Relaxed structures from a DFT study of Tc on Si's site in SiC (P63mc)

They can include metastable forms and reference structures, such as a clean host or a free molecule. Learned potentials proposed many of the starting structures, and made any amorphous part.

A periodic cell (C200Si199Tc, charge +1, net moment 2 μB), relaxed in r2SCAN:
400
Lattice="15.3894 0 0 -7.6947 13.3276 0 0 0 20.1543" pbc="T T T"
Si -0.001 0 -0.001
Si 3.077 0 -0.001
Si 6.156 0 -0.001
Si 9.234 0.001 -0.001
Si 12.311 0.001 -0.001
Si -1.54 2.666 -0.001
Si 1.538 2.666 -0.001
Si 4.616 2.666 -0.001
Si 7.695 2.666 -0.001
Si 10.772 2.666 -0.001
Si -3.079 5.331 -0.001
Si -0.001 5.332 -0.001
Si 3.077 5.332 -0.001
Si 6.156 5.332 -0.001
Si 9.233 5.331 -0.001
Si -4.617 7.996 -0.001
Si -1.539 7.997 -0.001
Si 1.539 7.997 -0.001
Si 4.616 7.997 -0.001
Si 7.694 7.997 -0.001
Si -6.157 10.662 -0.001
Si -3.078 10.662 -0.001
Si 0 10.662 -0.001
Si 3.077 10.662 -0.001
Si 6.155 10.662 -0.001
C -0.001 0 1.889
C 3.077 0 1.889
C 6.155 0 1.889
C 9.233 0.001 1.888
C 12.311 0.001 1.888
C -1.54 2.666 1.888
C 1.538 2.666 1.889
C 4.616 2.666 1.889
C 7.695 2.666 1.888
C 10.772 2.666 1.889
C -3.079 5.331 1.889
C -0.001 5.332 1.888
C 3.077 5.332 1.888
C 6.156 5.332 1.888
C 9.233 5.331 1.889
C -4.617 7.996 1.889
C -1.539 7.997 1.888
C 1.538 7.997 1.888
C 4.616 7.997 1.888
C 7.694 7.997 1.888
C -6.156 10.662 1.889
C -3.078 10.663 1.889
C 0 10.662 1.888
C 3.077 10.662 1.888
C 6.155 10.662 1.888
Si -0.002 1.778 2.516
Si 3.077 1.777 2.516
Si 6.156 1.778 2.516
Si 9.234 1.778 2.517
Si 12.311 1.778 2.517
Si -1.54 4.443 2.517
Si 1.538 4.445 2.515
Si 4.616 4.445 2.515
Si 7.694 4.443 2.517
Si 10.772 4.443 2.518
Si -3.078 7.108 2.517
Si 0 7.109 2.517
Si 3.077 7.109 2.517
Si 6.155 7.109 2.517
Si 9.233 7.108 2.517
Si -4.617 9.773 2.516
Si -1.538 9.773 2.515
Si 1.539 9.774 2.517
Si 4.616 9.774 2.517
Si 7.693 9.773 2.515
Si -6.156 12.439 2.516
Si -3.078 12.44 2.516
Si 0.001 12.439 2.515
Si 3.077 12.439 2.517
Si 6.154 12.439 2.515
C -0.001 1.778 4.413
C 3.077 1.778 4.416
C 6.156 1.778 4.413
C 9.233 1.777 4.414
C 12.311 1.777 4.414
C -1.539 4.443 4.414
C 1.539 4.446 4.412
C 4.616 4.446 4.412
C 7.694 4.443 4.414
C 10.772 4.443 4.415
C -3.078 7.108 4.414
C 0 7.109 4.413
C 3.077 7.109 4.414
C 6.155 7.109 4.413
C 9.233 7.108 4.414
C -4.617 9.773 4.413
C -1.537 9.773 4.412
C 1.539 9.774 4.414
C 4.616 9.774 4.414
C 7.692 9.773 4.412
C -6.156 12.439 4.416
C -3.078 12.439 4.416
C 0.002 12.438 4.412
C 3.077 12.439 4.413
C 6.153 12.438 4.412
Si 3.077 0 5.03
Si 6.161 0 5.027
Si 9.235 0 5.034
Si 12.309 0 5.034
Si 15.383 0 5.027
Si -1.541 2.667 5.034
Si 1.536 2.671 5.027
Si 4.618 2.671 5.027
Si 7.696 2.667 5.034
Si 10.772 2.666 5.036
Si -3.079 5.331 5.036
Si -0.001 5.333 5.034
Si 3.077 5.334 5.034
Si 6.156 5.333 5.034
Si 9.233 5.331 5.036
Si -4.617 7.995 5.034
Si -1.538 7.996 5.034
Si 1.539 7.997 5.035
Si 4.616 7.997 5.035
Si 7.693 7.996 5.034
Si -3.075 10.658 5.027
Si 0.001 10.661 5.034
Si 3.077 10.662 5.035
Si 6.153 10.661 5.034
Si 9.23 10.658 5.027
C 9.235 -0.001 6.925
C 12.309 -0.001 6.925
C -1.54 2.666 6.927
C 1.536 2.675 6.919
C 4.618 2.675 6.919
C 7.695 2.666 6.927
C 10.772 2.666 6.927
C -3.078 5.331 6.927
C -0.001 5.334 6.925
C 3.077 5.333 6.926
C 6.155 5.334 6.925
C 9.233 5.332 6.927
C -4.617 7.996 6.927
C -1.538 7.996 6.925
C 1.539 7.997 6.926
C 4.616 7.997 6.926
C 7.692 7.996 6.925
C -3.072 10.656 6.919
C 0.001 10.662 6.926
C 3.077 10.662 6.926
C 6.154 10.662 6.926
C 9.226 10.656 6.919
C -1.531 13.325 6.919
C 7.686 13.325 6.919
C 3.077 0 6.951
Si 1.514 0.903 7.52
Si 4.641 0.903 7.52
Si -4.617 11.522 7.52
Si 7.702 0.89 7.553
Si 10.772 0.889 7.555
Si 13.842 0.89 7.553
Si -0.006 3.561 7.553
Si 3.077 3.56 7.551
Si 6.16 3.561 7.553
Si 9.235 3.555 7.556
Si 12.309 3.555 7.556
Si -1.54 6.22 7.555
Si 1.538 6.222 7.556
Si 4.617 6.222 7.556
Si 7.694 6.22 7.555
Si 10.772 6.218 7.556
Si -3.075 8.878 7.553
Si 0.001 8.884 7.556
Si 3.077 8.886 7.556
Si 6.154 8.884 7.556
Si 9.23 8.878 7.553
Si -1.535 11.548 7.551
Si 7.689 11.548 7.551
Si 1.54 11.55 7.556
Si 4.614 11.55 7.556
C 1.445 0.943 9.422
C 4.71 0.943 9.422
C -4.617 11.443 9.422
C 7.711 0.891 9.451
C 10.772 0.891 9.452
C 13.833 0.891 9.451
C -0.011 3.567 9.451
C 3.077 3.56 9.452
C 6.166 3.567 9.451
C 9.235 3.555 9.453
C 12.309 3.555 9.453
C -1.541 6.219 9.452
C 1.538 6.222 9.453
C 4.617 6.222 9.453
C 7.696 6.219 9.452
C 10.772 6.218 9.453
C -3.072 8.87 9.451
C 0.001 8.884 9.453
C 3.077 8.885 9.453
C 6.154 8.884 9.453
C 9.227 8.87 9.451
C -1.534 11.548 9.452
C 7.689 11.548 9.452
C 1.541 11.55 9.453
C 4.614 11.55 9.453
Tc 3.077 0 10.026
Si 1.528 2.711 10.09
Si 4.627 2.711 10.09
Si 7.701 2.67 10.079
Si 10.772 2.667 10.078
Si 13.843 2.67 10.079
Si -3.079 5.331 10.078
Si -0.003 5.342 10.08
Si 3.077 5.343 10.079
Si 6.158 5.342 10.08
Si 9.234 5.331 10.078
Si -1.532 7.99 10.08
Si 1.54 7.998 10.078
Si 4.614 7.998 10.078
Si 7.686 7.99 10.08
Si 10.772 7.989 10.079
Si -3.044 10.63 10.09
Si 9.199 10.63 10.09
Si 0.01 10.657 10.079
Si 3.077 10.66 10.078
Si 6.145 10.657 10.079
Si -1.495 13.315 10.09
Si 1.549 13.325 10.08
Si 4.606 13.325 10.08
Si 7.649 13.315 10.09
C 3.077 0 12.022
C 6.162 0 11.97
C 9.235 0 11.967
C 12.309 0 11.967
C 15.382 0 11.97
C -1.54 2.666 11.966
C 1.536 2.672 11.97
C 4.619 2.672 11.97
C 7.695 2.666 11.966
C 10.772 2.666 11.966
C -3.079 5.331 11.966
C -0.001 5.334 11.967
C 3.077 5.333 11.967
C 6.156 5.334 11.968
C 9.233 5.331 11.966
C -4.617 7.996 11.966
C -1.538 7.995 11.967
C 1.539 7.997 11.967
C 4.616 7.997 11.967
C 7.693 7.995 11.967
C -3.074 10.657 11.97
C 0.001 10.662 11.967
C 3.077 10.662 11.967
C 6.154 10.662 11.968
C 9.229 10.657 11.97
Si -0.006 1.78 12.602
Si 3.077 1.807 12.613
Si 6.16 1.78 12.602
Si 9.235 1.778 12.599
Si 12.309 1.778 12.599
Si -1.541 4.445 12.599
Si 7.695 4.445 12.599
Si 10.772 4.443 12.599
Si 1.536 4.453 12.604
Si 4.618 4.453 12.604
Si -3.078 7.107 12.599
Si 0.001 7.109 12.601
Si 3.077 7.111 12.6
Si 6.154 7.109 12.601
Si 9.232 7.107 12.599
Si -4.617 9.768 12.602
Si -1.532 9.767 12.604
Si 1.541 9.773 12.6
Si 4.614 9.773 12.6
Si 7.686 9.767 12.604
Si -6.182 12.425 12.613
Si -3.053 12.425 12.613
Si 0.009 12.436 12.604
Si 3.077 12.438 12.601
Si 6.145 12.436 12.604
C -0.001 1.777 14.494
C 3.077 1.781 14.499
C 6.155 1.777 14.494
C 9.233 1.777 14.493
C 12.311 1.777 14.493
C -1.539 4.443 14.493
C 1.538 4.445 14.495
C 4.617 4.445 14.495
C 7.694 4.443 14.493
C 10.772 4.443 14.493
C -3.078 7.108 14.493
C 0 7.109 14.494
C 3.077 7.109 14.494
C 6.155 7.109 14.494
C 9.233 7.108 14.493
C -4.617 9.774 14.494
C -1.538 9.773 14.495
C 1.539 9.774 14.494
C 4.616 9.774 14.494
C 7.693 9.773 14.495
C -6.16 12.438 14.5
C -3.075 12.438 14.499
C 0.001 12.439 14.495
C 3.077 12.439 14.494
C 6.153 12.439 14.495
Si 3.077 0 15.12
Si 6.16 0.002 15.122
Si 9.235 0.001 15.119
Si 12.309 0.001 15.119
Si 15.384 0.002 15.122
Si 1.535 2.67 15.122
Si 4.62 2.67 15.122
Si 7.696 2.667 15.118
Si 10.772 2.667 15.118
Si 13.848 2.667 15.118
Si -3.079 5.331 15.118
Si -0.002 5.333 15.119
Si 3.077 5.334 15.12
Si 6.157 5.333 15.119
Si 9.234 5.331 15.118
Si -1.539 7.995 15.119
Si 1.539 7.997 15.119
Si 4.616 7.997 15.119
Si 7.694 7.995 15.119
Si 10.772 7.995 15.118
Si -3.077 10.658 15.122
Si 0.001 10.661 15.12
Si 3.077 10.662 15.119
Si 6.153 10.661 15.12
Si 9.232 10.658 15.122
C -0.001 0.001 17.007
C 3.077 0 17.005
C 6.156 0.001 17.007
C 9.233 0.001 17.006
C 12.311 0.001 17.006
C -1.54 2.666 17.005
C 1.538 2.666 17.007
C 4.617 2.666 17.007
C 7.694 2.666 17.005
C 10.772 2.666 17.005
C -3.079 5.331 17.005
C -0.001 5.332 17.006
C 3.077 5.332 17.007
C 6.156 5.332 17.006
C 9.233 5.331 17.005
C -4.617 7.997 17.005
C -1.54 7.997 17.006
C 1.538 7.997 17.006
C 4.616 7.997 17.006
C 7.694 7.997 17.006
C -6.156 10.662 17.007
C -3.078 10.662 17.007
C 0 10.662 17.006
C 3.077 10.662 17.006
C 6.155 10.662 17.006
Si 1.538 0.889 17.637
Si 4.617 0.889 17.637
Si 7.695 0.89 17.637
Si 10.772 0.89 17.637
Si 13.849 0.89 17.637
Si -0.002 3.555 17.637
Si 3.077 3.555 17.637
Si 6.156 3.555 17.637
Si 9.234 3.555 17.636
Si 12.311 3.555 17.636
Si -1.54 6.22 17.637
Si 1.538 6.22 17.637
Si 4.617 6.22 17.637
Si 7.695 6.22 17.637
Si 10.772 6.219 17.636
Si -3.078 8.884 17.637
Si 0 8.885 17.637
Si 3.077 8.886 17.637
Si 6.155 8.885 17.637
Si 9.233 8.884 17.637
Si -4.617 11.55 17.637
Si -1.539 11.551 17.637
Si 1.539 11.551 17.637
Si 4.616 11.551 17.637
Si 7.693 11.551 17.637
C 1.539 0.889 19.531
C 4.616 0.889 19.531
C 7.694 0.889 19.531
C 10.772 0.889 19.531
C 13.85 0.889 19.532
C -0.001 3.554 19.531
C 3.077 3.555 19.531
C 6.155 3.554 19.532
C 9.233 3.554 19.531
C 12.311 3.555 19.531
C -1.54 6.22 19.531
C 1.538 6.22 19.531
C 4.617 6.22 19.531
C 7.694 6.22 19.531
C 10.772 6.22 19.531
C -3.079 8.885 19.532
C -0.001 8.885 19.531
C 3.077 8.885 19.531
C 6.155 8.885 19.531
C 9.233 8.885 19.532
C -4.617 11.551 19.531
C -1.539 11.551 19.531
C 1.539 11.551 19.531
C 4.616 11.551 19.531
C 7.694 11.551 19.531

A periodic cell (C200Si199Tc, net moment 1 μB), relaxed in r2SCAN:
400
Lattice="15.3894 0 0 -7.6947 13.3276 0 0 0 20.1543" pbc="T T T"
Si 0 0 0
Si 3.077 0 0
Si 6.155 0 -0.001
Si 9.234 0.001 -0.001
Si 12.311 0.001 -0.001
Si -1.54 2.666 0
Si 1.538 2.666 0
Si 4.616 2.666 0
Si 7.695 2.666 -0.001
Si 10.772 2.666 -0.001
Si -3.079 5.331 -0.001
Si -0.001 5.332 -0.001
Si 3.077 5.332 -0.001
Si 6.156 5.331 -0.001
Si 9.233 5.331 -0.001
Si -4.617 7.996 -0.001
Si -1.539 7.996 -0.001
Si 1.539 7.997 -0.001
Si 4.617 7.997 -0.001
Si 7.695 7.996 -0.001
Si -6.156 10.663 0
Si -3.078 10.663 -0.001
Si 3.078 10.662 -0.001
Si 6.155 10.662 -0.001
C 0 0 1.89
C 3.078 0 1.89
C 6.156 0 1.889
C 9.234 0 1.887
C 12.311 0 1.888
C -1.539 2.666 1.889
C 1.539 2.666 1.89
C 4.616 2.666 1.89
C 7.695 2.666 1.888
C 10.773 2.666 1.889
C -3.078 5.331 1.889
C 0 5.331 1.888
C 3.078 5.332 1.887
C 6.156 5.331 1.887
C 9.234 5.331 1.889
C -4.617 7.996 1.888
C -1.539 7.996 1.887
C 1.539 7.997 1.888
C 4.617 7.997 1.888
C 7.695 7.996 1.887
C -6.156 10.663 1.889
C -3.077 10.662 1.889
C 0.001 10.662 1.886
C 3.078 10.662 1.888
C 6.155 10.662 1.887
Si -0.001 1.777 2.519
Si 3.078 1.776 2.52
Si 6.157 1.777 2.517
Si 9.234 1.777 2.518
Si 12.311 1.777 2.519
Si -1.539 4.443 2.519
Si 1.539 4.444 2.517
Si 4.617 4.444 2.516
Si 7.695 4.443 2.518
Si 10.773 4.443 2.519
Si -3.078 7.108 2.518
Si 0.001 7.108 2.518
Si 3.078 7.108 2.518
Si 6.156 7.108 2.518
Si 9.234 7.108 2.518
Si -4.617 9.773 2.517
Si -1.537 9.773 2.515
Si 1.54 9.773 2.518
Si 4.617 9.773 2.518
Si 7.693 9.773 2.516
Si -6.155 12.44 2.52
Si -3.079 12.44 2.52
Si 0.002 12.438 2.515
Si 3.078 12.439 2.518
Si 6.155 12.438 2.517
C -0.001 1.777 4.414
C 3.078 1.776 4.419
C 6.157 1.777 4.412
C 9.234 1.776 4.414
C 12.312 1.777 4.415
C -1.539 4.443 4.415
C 1.54 4.445 4.412
C 4.617 4.446 4.41
C 7.695 4.442 4.414
C 10.773 4.442 4.415
C -3.077 7.108 4.414
C 0.002 7.108 4.413
C 3.079 7.108 4.414
C 6.156 7.108 4.413
C 9.234 7.108 4.414
C -4.616 9.772 4.412
C -1.535 9.771 4.409
C 1.541 9.773 4.413
C 4.617 9.773 4.414
C 7.692 9.772 4.41
C -6.155 12.44 4.419
C -3.078 12.439 4.418
C 0.004 12.436 4.409
C 3.079 12.438 4.413
C 6.154 12.438 4.412
Si 3.078 0 5.047
Si 12.311 -0.001 5.036
Si 15.386 -0.001 5.033
Si -1.539 2.666 5.038
Si 1.538 2.669 5.033
Si 4.619 2.671 5.03
Si 7.696 2.665 5.037
Si 10.773 2.665 5.038
Si -3.077 5.331 5.038
Si 0.001 5.332 5.036
Si 3.079 5.332 5.036
Si 6.156 5.332 5.035
Si 9.234 5.331 5.038
Si -4.616 7.996 5.037
Si -1.537 7.996 5.035
Si 1.54 7.996 5.037
Si 4.617 7.996 5.037
Si 7.694 7.996 5.035
Si -3.072 10.657 5.03
Si 0.003 10.661 5.035
Si 3.079 10.661 5.037
Si 6.155 10.661 5.036
Si 9.23 10.658 5.03
Si -1.532 13.325 5.03
Si 1.541 13.326 5.035
C -1.54 2.666 6.929
C 1.537 2.674 6.92
C 4.619 2.677 6.913
C 7.696 2.665 6.927
C 10.773 2.665 6.927
C -3.077 5.331 6.927
C 0.001 5.333 6.925
C 3.078 5.331 6.926
C 6.157 5.333 6.924
C 9.234 5.331 6.927
C -4.616 7.996 6.927
C -1.535 7.994 6.924
C 1.541 7.996 6.926
C 4.617 7.996 6.926
C 7.693 7.995 6.924
C -3.066 10.652 6.912
C 0.003 10.66 6.925
C 3.079 10.661 6.926
C 6.156 10.662 6.926
C 9.225 10.654 6.913
C -1.524 13.323 6.912
C 1.543 13.325 6.924
C 4.615 13.326 6.925
C 7.687 13.325 6.92
C -4.614 13.326 6.965
Si 1.515 0.903 7.544
Si 4.651 0.905 7.536
Si -4.614 11.513 7.536
Si 7.703 0.887 7.555
Si 10.773 0.887 7.557
Si 13.844 0.888 7.558
Si -0.003 3.56 7.558
Si 3.079 3.554 7.555
Si 6.159 3.559 7.555
Si 9.234 3.554 7.558
Si 12.311 3.555 7.558
Si -1.538 6.22 7.557
Si 1.54 6.22 7.557
Si 4.618 6.22 7.557
Si 7.695 6.22 7.556
Si 10.773 6.219 7.558
Si -3.072 8.879 7.555
Si 0.002 8.884 7.557
Si 3.079 8.884 7.557
Si 6.156 8.884 7.557
Si 9.231 8.88 7.555
Si -1.535 11.549 7.554
Si 1.541 11.549 7.557
Si 4.617 11.55 7.557
Si 7.695 11.55 7.555
C 4.738 0.943 9.406
C 1.407 0.965 9.424
C -4.604 11.419 9.406
C 7.721 0.889 9.451
C 10.772 0.89 9.453
C 13.822 0.891 9.454
C -0.017 3.577 9.454
C 3.079 3.555 9.453
C 6.166 3.569 9.451
C 9.235 3.555 9.453
C 12.308 3.556 9.454
C -1.54 6.22 9.453
C 1.54 6.221 9.454
C 4.618 6.221 9.453
C 7.696 6.219 9.452
C 10.772 6.218 9.453
C -3.065 8.862 9.451
C 0.004 8.882 9.453
C 3.079 8.884 9.453
C 6.155 8.884 9.453
C 9.226 8.869 9.451
C -1.532 11.546 9.453
C 1.543 11.549 9.453
C 4.616 11.55 9.454
C 7.695 11.549 9.453
Tc 3.056 0.013 9.98
Si 1.521 2.707 10.088
Si 4.63 2.685 10.083
Si 7.699 2.666 10.075
Si 10.771 2.666 10.077
Si 13.843 2.67 10.078
Si -3.079 5.332 10.077
Si -0.005 5.343 10.08
Si 3.079 5.335 10.078
Si 6.159 5.338 10.078
Si 9.234 5.331 10.076
Si -4.615 7.993 10.075
Si -1.532 7.99 10.078
Si 1.542 7.996 10.077
Si 4.616 7.997 10.077
Si 7.69 7.991 10.078
Si -3.056 10.631 10.086
Si 9.224 10.641 10.083
Si 0.006 10.659 10.077
Si 3.079 10.66 10.077
Si 6.153 10.659 10.078
Si -1.501 13.324 10.086
Si 1.549 13.325 10.078
Si 4.605 13.326 10.08
Si 7.649 13.323 10.088
C 3.064 0.008 12.026
C 6.159 -0.001 11.971
C 12.307 -0.001 11.969
C -1.541 2.666 11.967
C 1.536 2.675 11.974
C 4.619 2.67 11.969
C 7.694 2.665 11.965
C 10.772 2.666 11.966
C -3.078 5.332 11.966
C -0.001 5.336 11.969
C 3.078 5.333 11.968
C 6.156 5.333 11.967
C 9.233 5.331 11.966
C -4.617 7.997 11.965
C -1.538 7.997 11.968
C 1.539 7.997 11.967
C 4.617 7.997 11.967
C 7.693 7.996 11.967
C -3.075 10.66 11.971
C 0.001 10.662 11.967
C 3.078 10.662 11.967
C 6.154 10.662 11.968
C 9.231 10.658 11.969
C 1.539 13.326 11.968
C 7.685 13.326 11.974
Si -0.002 1.778 12.6
Si 3.078 1.788 12.608
Si 6.155 1.777 12.597
Si 9.233 1.777 12.597
Si 12.31 1.777 12.598
Si -1.54 4.444 12.598
Si 1.537 4.449 12.603
Si 4.618 4.446 12.6
Si 7.694 4.443 12.596
Si 10.772 4.443 12.596
Si -3.078 7.109 12.597
Si 0 7.11 12.6
Si 3.078 7.109 12.598
Si 6.155 7.109 12.599
Si 9.233 7.108 12.596
Si -4.617 9.774 12.597
Si -1.537 9.773 12.601
Si 1.539 9.773 12.598
Si 4.616 9.773 12.598
Si 7.692 9.771 12.599
Si -6.165 12.433 12.608
Si -3.08 12.44 12.597
Si 0.001 12.438 12.601
Si 3.076 12.438 12.6
Si 6.149 12.438 12.603
C -0.001 1.778 14.496
C 3.075 1.787 14.506
C 6.154 1.778 14.494
C 9.232 1.777 14.493
C 12.31 1.777 14.493
C -1.54 4.444 14.493
C 1.537 4.447 14.497
C 4.616 4.445 14.495
C 7.694 4.443 14.492
C 10.772 4.443 14.492
C -3.079 7.109 14.493
C -0.001 7.11 14.495
C 3.077 7.109 14.494
C 6.155 7.109 14.494
C 9.233 7.109 14.492
C -4.619 9.775 14.494
C -1.539 9.774 14.495
C 1.538 9.774 14.494
C 4.616 9.774 14.494
C 7.692 9.773 14.495
C -6.166 12.437 14.506
C -3.078 12.439 14.497
C 0 12.439 14.495
C 3.076 12.439 14.495
C 6.151 12.439 14.497
Si 3.074 0.002 15.115
Si 6.154 0.001 15.117
Si 9.232 0 15.117
Si 12.309 0.001 15.118
Si 15.385 0 15.121
Si -1.54 2.666 15.117
Si 1.536 2.67 15.121
Si 4.616 2.669 15.12
Si 7.693 2.666 15.116
Si 10.771 2.666 15.116
Si -3.079 5.332 15.116
Si -0.002 5.333 15.118
Si 3.077 5.333 15.118
Si 6.155 5.332 15.116
Si 9.233 5.332 15.115
Si -4.618 7.998 15.116
Si -1.54 7.998 15.117
Si 1.538 7.997 15.117
Si 4.616 7.997 15.117
Si 7.694 7.997 15.116
Si -3.079 10.663 15.117
Si 0 10.662 15.118
Si 3.077 10.662 15.117
Si 6.154 10.662 15.118
Si 9.23 10.662 15.12
C 3.076 0.001 17.006
C 6.155 0.001 17.006
C 9.233 0.001 17.006
C 12.31 0.001 17.007
C 15.386 0.001 17.009
C -1.54 2.666 17.006
C 1.536 2.668 17.01
C 4.617 2.667 17.009
C 7.694 2.666 17.005
C 10.772 2.666 17.005
C -3.079 5.332 17.005
C -0.002 5.332 17.007
C 3.077 5.332 17.007
C 6.156 5.331 17.006
C 9.233 5.331 17.004
C -4.618 7.997 17.005
C -1.54 7.997 17.006
C 1.538 7.997 17.006
C 4.616 7.997 17.005
C 7.694 7.997 17.006
C -3.079 10.663 17.006
C -0.001 10.663 17.006
C 3.077 10.662 17.006
C 6.155 10.662 17.007
C 9.233 10.661 17.009
Si 1.537 0.889 17.637
Si 4.615 0.889 17.636
Si 7.694 0.889 17.636
Si 10.771 0.889 17.636
Si 13.849 0.89 17.638
Si -0.002 3.555 17.638
Si 3.077 3.555 17.637
Si 6.156 3.555 17.637
Si 9.233 3.555 17.635
Si 12.31 3.555 17.635
Si -1.54 6.22 17.636
Si 1.538 6.22 17.636
Si 4.617 6.22 17.636
Si 7.694 6.22 17.635
Si 10.772 6.22 17.635
Si -3.079 8.886 17.636
Si -0.001 8.885 17.635
Si 3.077 8.885 17.636
Si 6.155 8.885 17.636
Si 9.233 8.885 17.637
Si -4.618 11.552 17.636
Si -1.54 11.551 17.636
Si 1.538 11.551 17.635
Si 4.616 11.551 17.636
Si 7.694 11.551 17.637
C 1.538 0.889 19.533
C 4.616 0.889 19.532
C 7.694 0.889 19.531
C 10.772 0.889 19.531
C 13.85 0.889 19.533
C -0.001 3.555 19.533
C 3.077 3.554 19.532
C 6.156 3.554 19.532
C 9.233 3.554 19.531
C 12.311 3.555 19.531
C -1.54 6.22 19.531
C 1.538 6.22 19.531
C 4.617 6.22 19.531
C 7.695 6.22 19.53
C 10.772 6.22 19.531
C -3.078 8.885 19.531
C 0 8.885 19.53
C 3.078 8.885 19.531
C 6.156 8.885 19.531
C 9.233 8.885 19.532
C -4.617 11.551 19.532
C -1.539 11.551 19.531
C 1.539 11.551 19.53
C 4.616 11.551 19.531
C 7.694 11.551 19.532
Si 0 10.662 20.152
